Relaxed crystal structures

ErH3 (Fm-3m), relaxed in r2SCAN:
{"group": "Fm-3m", "cell": {"a": 5.064}, "sites": [["Er", "4a", 0, 0, 0], ["H", "4b", 0.5, 0.5, 0.5], ["H", "8c", 0.25, 0.25, 0.25]]}

ZrH3 (Pm-3n), relaxed in PBEsol:
{"group": "Pm-3n", "cell": {"a": 3.817}, "sites": [["Zr", "2a", 0, 0, 0], ["H", "6c", 0.25, 0, 0.5]]}

TiH3 (Pm-3n), relaxed in r2SCAN:
{"group": "Pm-3n", "cell": {"a": 3.563}, "sites": [["Ti", "2a", 0, 0, 0], ["H", "6c", 0.25, 0, 0.5]]}

ZrH3 (R-3c), relaxed in r2SCAN:
{"group": "R-3c", "cell": {"a": 5.598, "c": 6.629}, "sites": [["Zr", "6a", 0, 0, 0.25], ["H", "18e", 0.3585, 0, 0.25]]}

TiH3 (Pnnm), relaxed in r2SCAN:
{"group": "Pnnm", "cell": {"a": 5.177, "b": 5.109, "c": 3.476}, "sites": [["Ti", "4g", 0.2248, 0.2133, 0], ["H", "4e", 0, 0, 0.25], ["H", "4g", 0.1496, 0.5969, 0], ["H", "4g", 0.6037, 0.1457, 0]]}

TiH3 (P63/mmc), relaxed in r2SCAN:
{"group": "P6_3/mmc", "cell": {"a": 3.15, "c": 5.573}, "sites": [["Ti", "2c", "1/3", "2/3", 0.25], ["H", "2b", 0, 0, 0.25], ["H", "4f", "1/3", "2/3", 0.5929]]}

NbH3 (Fm-3m), relaxed in r2SCAN:
{"group": "Fm-3m", "cell": {"a": 4.614}, "sites": [["Nb", "4a", 0, 0, 0], ["H", "4b", 0.5, 0.5, 0.5], ["H", "8c", 0.25, 0.25, 0.25]]}
